Relaxed point defects in LuTa3O9 (P21/m)

Each is one defect in a periodic cell, named by the atoms that it adds and removes. Nearby atoms may have rearranged, and its site needn't be the most stable one. Unless it was free, the lattice is the bulk crystal's, which may come from another functional.

One interstitial Cu atom (CuLu8O72Ta24, charge +1), loosely relaxed in r2SCAN:
105
Lattice="-0.3617 7.4066 8.2102 0.3617 7.4066 -8.2102 -10.3831 7.4066 0" pbc="T T T"
O -8.378 14.335 -7.217
O -0.469 7.903 -6.429
O -5.652 10.603 -6.427
Ta -2.204 7.345 -5.722
Ta -7.382 11.158 -5.728
Ta -2.204 11.168 -5.722
Ta -7.379 14.713 -5.704
O -2.779 9.256 -5.644
O -6.634 12.944 -5.341
Lu -10.009 16.661 -4.662
Lu -4.812 9.256 -4.639
O -3.67 7.065 -4.374
O -3.67 11.448 -4.374
O -8.856 11.452 -4.368
O -8.863 14.478 -4.377
O -1.154 7.748 -3.83
O -6.345 10.764 -3.828
O -1.153 10.766 -3.83
O -6.356 15.155 -3.838
Lu -0.014 5.561 -3.563
Lu -5.191 12.961 -3.56
O -8.548 9.258 -2.854
O -3.369 9.257 -2.858
O -8.563 16.663 -2.88
O -2.051 5.553 -2.56
O -7.232 12.964 -2.559
O -2.051 12.961 -2.56
Ta -2.621 7.47 -2.495
Ta -2.621 11.045 -2.495
Ta -7.828 11.07 -2.51
Ta -7.828 14.878 -2.485
O -4.369 6.907 -1.785
O -9.563 11.604 -1.777
O -4.37 11.607 -1.786
O -9.56 14.309 -1.779
O -4.369 14.312 -1.785
O -9.561 19.016 -1.78
O -1.668 3.243 -0.972
O -1.666 7.85 -0.964
O -1.667 10.663 -0.965
O -6.864 15.259 -0.965
O -6.864 18.069 -0.966
O -6.887 7.853 -0.941
O -6.891 10.657 -0.939
O -4.661 9.256 -0.196
O -9.806 16.66 -0.195
O -4.633 16.663 -0.196
O -9.783 9.256 -0.142
Ta -0.036 3.728 0
Ta -5.144 7.373 -0.002
Ta -5.143 11.132 -0.003
Ta -10.381 14.813 0.002
Ta -5.193 14.812 -0.002
Ta -0.041 14.761 0.004
Ta -10.375 18.489 -0.003
Ta -5.192 18.508 -0.003
O -5.765 5.551 0.182
O -0.581 5.558 0.192
Cu -7.791 9.252 0.24
O -0.583 12.949 0.193
O -5.765 12.96 0.181
O -3.527 4.147 0.965
O -3.508 6.959 0.968
O -8.742 11.587 0.995
O -3.511 11.553 0.969
O -8.716 14.37 0.97
O -3.525 14.366 0.964
O -8.718 18.958 0.972
O -0.832 3.201 1.781
O -6.008 7.89 1.787
O -0.814 7.906 1.787
O -6.009 10.621 1.787
O -0.814 10.603 1.786
O -6.012 15.315 1.783
Ta -2.543 7.349 2.502
O -8.323 9.256 2.474
Ta -7.741 11.207 2.504
Ta -2.542 11.166 2.5
Ta -7.743 14.763 2.482
O -3.135 9.257 2.566
O -8.336 16.663 2.57
O -1.818 5.551 2.867
O -6.995 12.976 2.87
O -1.818 12.962 2.866
Lu -5.184 9.256 3.554
Lu -10.369 16.662 3.577
O -4.027 7.064 3.834
O -9.225 11.443 3.833
O -4.027 11.449 3.834
O -9.217 14.469 3.842
O -1.517 7.743 4.377
O -6.717 10.765 4.373
O -1.516 10.771 4.377
O -6.707 15.156 4.381
Lu -0.375 5.549 4.646
Lu -5.553 12.962 4.65
O -3.733 9.257 5.342
O -7.594 12.956 5.649
Ta -3.002 7.467 5.719
Ta -8.189 11.044 5.724
Ta -3.003 11.049 5.717
Ta -8.192 14.853 5.7
O -4.731 11.608 6.426
O -9.924 14.315 6.435
O -2.027 7.865 7.239

One interstitial Cu atom (CuLu8O72Ta24, charge +3, atomic moments summing to 1.9 μB), loosely relaxed in r2SCAN:
105
Lattice="-0.3617 7.4066 8.2102 0.3617 7.4066 -8.2102 -10.3831 7.4066 0" pbc="T T T"
O -0.463 7.922 -6.462
O -5.649 10.597 -6.413
Ta -2.202 7.345 -5.739
Ta -7.384 11.111 -5.706
Ta -2.213 11.171 -5.728
O -2.764 9.256 -5.648
Ta -7.355 14.631 -5.578
O -6.584 12.923 -5.341
Lu -10.02 16.685 -4.686
Lu -4.796 9.253 -4.626
O -3.657 7.073 -4.384
O -3.664 11.436 -4.365
O -8.885 14.442 -4.397
O -8.836 11.442 -4.342
O -6.377 15.165 -3.884
O -1.142 7.751 -3.842
O -6.345 10.754 -3.794
O -1.153 10.772 -3.823
Lu -0.022 5.516 -3.56
Lu -5.165 12.919 -3.523
O -8.552 9.257 -2.855
O -8.551 16.647 -2.912
O -3.351 9.254 -2.847
O -2.075 12.967 -2.558
O -2.051 5.549 -2.549
Ta -2.584 7.472 -2.518
Ta -7.82 11.043 -2.461
Ta -2.615 11.039 -2.477
O -7.222 12.95 -2.543
Ta -7.852 14.861 -2.441
O -4.371 6.91 -1.819
O -9.55 11.617 -1.769
O -4.387 11.58 -1.778
O -9.567 14.311 -1.773
O -4.38 14.309 -1.796
O -9.558 19.014 -1.772
O -1.61 3.21 -0.98
O -6.928 7.885 -0.967
O -1.656 7.863 -0.968
O -6.871 15.263 -0.962
O -6.876 18.071 -0.958
O -1.647 10.705 -0.939
O -6.991 10.541 -0.817
O -9.607 9.266 -0.169
O -4.679 9.252 -0.21
O -9.761 16.673 -0.187
O -4.644 16.661 -0.205
Ta -5.103 7.358 -0.065
Ta -0.028 3.793 0.017
Ta -0.007 7.45 0.023
Ta -5.161 11.133 0.011
Ta -5.183 14.812 -0.004
Ta -0.092 14.773 -0.034
Ta -10.349 18.485 0.014
Ta -5.202 18.51 0.004
O -5.772 5.56 0.167
O -0.575 5.571 0.194
O -5.786 12.956 0.152
O -0.505 12.983 0.229
Cu -7.796 8.922 0.41
O -8.656 7.138 0.931
O -3.517 14.357 0.945
O -3.53 4.149 0.959
O -3.546 6.967 0.984
O -3.539 11.547 0.981
O -8.725 11.572 0.996
O -8.721 14.363 0.963
O -8.709 19.005 1.01
O -6.166 7.986 1.634
O -0.827 3.208 1.765
O -0.826 7.918 1.779
O -6.03 10.626 1.789
O -0.811 10.611 1.784
O -6.009 15.317 1.773
O -8.325 9.269 2.404
Ta -2.555 7.354 2.511
Ta -2.542 11.172 2.501
Ta -7.736 11.259 2.529
Ta -7.733 14.773 2.46
O -3.138 9.262 2.564
O -8.358 16.658 2.555
O -1.831 5.556 2.856
O -6.979 12.998 2.872
O -1.814 12.967 2.857
Lu -5.177 9.306 3.555
Lu -10.383 16.674 3.594
O -4.052 7.079 3.829
O -9.23 11.438 3.834
O -4.025 11.442 3.842
O -9.224 14.464 3.832
O -1.534 7.74 4.367
O -6.724 10.77 4.366
O -1.518 10.779 4.378
O -6.715 15.163 4.368
Lu -0.401 5.537 4.638
Lu -5.537 12.957 4.651
O -3.738 9.262 5.345
O -7.592 12.955 5.644
Ta -8.222 14.826 5.633
Ta -3.025 7.468 5.7
Ta -8.196 11.032 5.734
Ta -2.998 11.043 5.74
O -4.723 11.607 6.437
O -9.942 14.32 6.413
O -2.021 7.913 7.217

One interstitial Cu atom (CuLu8O72Ta24, charge +2, atomic moments summing to 1 μB), loosely relaxed in r2SCAN:
105
Lattice="-0.3617 7.4066 8.2102 0.3617 7.4066 -8.2102 -10.3831 7.4066 0" pbc="T T T"
O -8.395 14.316 -7.185
O -0.469 7.913 -6.448
O -5.648 10.602 -6.427
Ta -2.205 7.345 -5.733
Ta -7.385 11.13 -5.726
Ta -2.203 11.171 -5.734
O -2.769 9.259 -5.646
Ta -7.405 14.628 -5.64
O -6.592 12.925 -5.346
Lu -10.015 16.673 -4.671
Lu -4.802 9.259 -4.633
O -3.664 7.068 -4.379
O -3.663 11.444 -4.376
O -8.847 11.458 -4.374
O -8.89 14.472 -4.366
O -6.369 15.15 -3.859
O -1.152 7.754 -3.831
O -6.346 10.757 -3.825
O -1.151 10.775 -3.834
Lu -0.018 5.536 -3.557
Lu -5.177 12.951 -3.544
O -8.555 9.262 -2.862
O -3.36 9.257 -2.852
O -8.553 16.663 -2.896
O -2.056 5.55 -2.553
O -7.23 12.964 -2.562
O -2.058 12.969 -2.557
Ta -2.602 7.473 -2.508
Ta -2.616 11.045 -2.494
Ta -7.818 11.061 -2.497
Ta -7.836 14.875 -2.463
O -4.383 6.917 -1.808
O -9.555 11.602 -1.781
O -4.369 11.608 -1.79
O -9.56 14.307 -1.772
O -4.366 14.318 -1.784
O -9.561 19.013 -1.776
O -1.617 3.206 -0.988
O -1.668 7.832 -0.957
O -1.66 10.665 -0.964
O -6.864 15.267 -0.961
O -6.864 18.073 -0.966
O -6.942 7.907 -0.934
O -6.906 10.642 -0.918
O -4.677 9.261 -0.205
O -9.791 16.653 -0.199
O -4.632 16.672 -0.198
Ta -5.133 7.377 -0.051
O -9.592 9.242 -0.121
Ta -5.195 3.707 0.002
Ta -0.016 3.737 0.001
Ta -5.152 11.152 -0.013
Ta -0.051 14.739 0.001
Ta -10.382 14.821 0.012
Ta -5.186 14.827 -0.003
Ta -10.369 18.473 0.002
O -0.549 5.539 0.194
O -5.775 5.563 0.167
O -5.769 12.971 0.175
O -0.574 12.951 0.186
Cu -7.751 9.059 0.474
O -3.522 4.156 0.955
O -3.56 6.975 0.991
O -8.713 11.567 0.987
O -3.524 11.554 0.974
O -8.717 14.364 0.976
O -3.518 14.368 0.951
O -8.718 18.956 0.977
O -6.159 7.978 1.666
O -0.825 3.195 1.764
O -0.826 7.905 1.778
O -6.04 10.622 1.767
O -0.82 10.602 1.78
O -6.008 15.324 1.783
O -8.334 9.26 2.427
Ta -2.555 7.356 2.509
Ta -2.547 11.17 2.499
Ta -7.742 11.253 2.529
Ta -7.736 14.776 2.476
O -3.145 9.261 2.565
O -8.35 16.661 2.559
O -1.826 5.556 2.856
O -6.98 12.993 2.874
O -1.818 12.966 2.864
Lu -5.193 9.27 3.553
Lu -10.381 16.671 3.58
O -4.043 7.076 3.833
O -9.23 11.449 3.834
O -4.03 11.443 3.839
O -9.22 14.473 3.839
O -1.527 7.745 4.37
O -6.72 10.769 4.366
O -1.518 10.776 4.376
O -6.713 15.165 4.38
Lu -0.387 5.55 4.64
Lu -5.543 12.961 4.654
O -3.736 9.26 5.344
Ta -3.001 7.474 5.722
Ta -8.193 11.045 5.732
Ta -2.998 11.042 5.728
O -7.592 12.965 5.652
Ta -8.207 14.851 5.675
O -4.722 11.612 6.431
O -9.929 14.313 6.426
O -1.996 7.902 7.226
